Relaxed point defects in Al3LiB2O8 (P21/m)

Each is one defect in a periodic cell, named by the atoms that it adds and removes. Nearby atoms may have rearranged, and its site needn't be the most stable one. Unless it was free, the lattice is the bulk crystal's, which may come from another functional.

One B vacancy (Al24B15Li8O64, net moment 3 μB), relaxed in r2SCAN:
111
Lattice="-0.0731 5.5171 -8.6337 0.0731 5.5171 8.6337 9.6595 -16.5512 -0.0008" pbc="T T T"
O 8.794 -9.655 -7.778
O 3.884 -1.383 -7.575
O 6.333 -5.408 -7.426
O 1.406 2.591 -7.309
Al 4.777 -2.775 -6.452
O 8.151 -8.114 -5.635
O 3.267 -0.209 -5.375
O 5.658 -4.138 -5.327
O 0.758 4.136 -5.174
B 3.908 -1.375 -4.708
Li 2.716 1.379 -4.353
Li 6.87 -6.87 -4.289
Al -0.03 2.757 -4.311
Al -0.032 5.518 -4.313
B 5.67 -4.138 -3.895
O 8.832 -9.655 -3.456
O 8.806 -12.416 -3.302
O 6.32 -8.484 -3.276
O 8.806 -6.894 -3.302
O 3.915 -1.376 -3.258
O 4.292 1.379 -3.274
O 6.317 -5.306 -3.234
O 4.293 -4.138 -3.224
O 6.317 -2.97 -3.234
O 1.444 0.168 -2.992
O 1.444 2.591 -2.992
O 1.444 5.683 -2.99
Al 7.484 -4.138 -2.251
B 1.197 1.379 -2.329
B 1.191 6.896 -2.33
Al 7.495 -9.655 -2.239
Al 4.803 -0.007 -2.168
Al 4.812 -5.515 -2.139
Al 4.812 -2.76 -2.139
Al 2.151 -1.38 -2.054
Al 2.151 4.139 -2.054
B 8.445 -12.418 -1.98
B 8.445 -6.892 -1.98
O 8.192 -11.209 -1.319
O 8.192 -8.101 -1.319
O 8.19 -5.681 -1.318
O 5.327 -6.902 -1.062
O 5.327 -1.374 -1.062
O 3.31 -0.205 -1.057
O 3.31 2.964 -1.057
O 5.701 -4.138 -1.036
O 3.308 -2.539 -1.05
O 0.831 1.379 -1.009
O 0.825 6.896 -1.01
O 0.803 4.137 -0.85
B 3.955 -1.368 -0.389
Li 6.904 -6.893 -0.001
Li 2.761 -4.138 -0.024
Li 6.904 -1.383 -0.001
Al 0.009 0.002 0.005
Li 2.795 1.379 -0.045
Al 0.009 2.757 0.005
Al 0.004 5.517 0.004
Al 0.004 8.276 0.004
B 5.71 -4.138 0.409
O 8.861 -9.655 0.854
O 8.845 -12.417 1.017
O 8.845 -6.893 1.017
O 6.356 -5.306 1.066
O 4.336 -4.138 1.075
O 6.356 -2.969 1.066
O 3.957 -1.375 1.059
O 6.406 -8.385 1.208
O 4.25 1.379 1.19
O 1.483 0.167 1.327
O 1.483 2.591 1.327
O 1.479 5.685 1.324
Al 7.503 -9.655 2.048
B 1.236 1.379 1.988
B 1.226 6.896 1.985
Al 7.519 -4.138 2.061
Al 4.847 -5.523 2.16
Al 4.847 -2.752 2.16
Al 4.85 0.017 2.182
B 8.48 -12.42 2.338
B 8.48 -6.89 2.338
Al 2.186 -1.379 2.258
Al 2.186 4.137 2.258
O 8.219 -11.207 2.997
O 8.219 -8.103 2.997
O 8.224 -5.679 2.998
O 5.356 -6.892 3.266
O 5.743 -4.138 3.262
O 3.34 -2.55 3.259
O 5.356 -1.384 3.266
O 3.334 -0.22 3.274
O 0.865 1.379 3.308
O 3.334 2.978 3.274
O 0.86 6.896 3.306
O 0.831 4.139 3.46
B 3.981 -1.384 3.926
Li 6.943 -6.922 4.345
Li 2.8 1.379 4.299
Al 0.041 2.758 4.321
Al 0.043 5.518 4.323
B 5.743 -4.138 4.706
O 8.897 -9.655 5.169
O 6.393 -5.309 5.358
O 3.988 -1.383 5.376
O 1.517 2.592 5.643
Al 4.876 -2.752 6.466
O 8.263 -8.112 7.315
O 5.844 -4.138 7.391
O 3.381 -0.219 7.584
O 0.876 4.139 7.784
B 4.028 -1.391 8.245
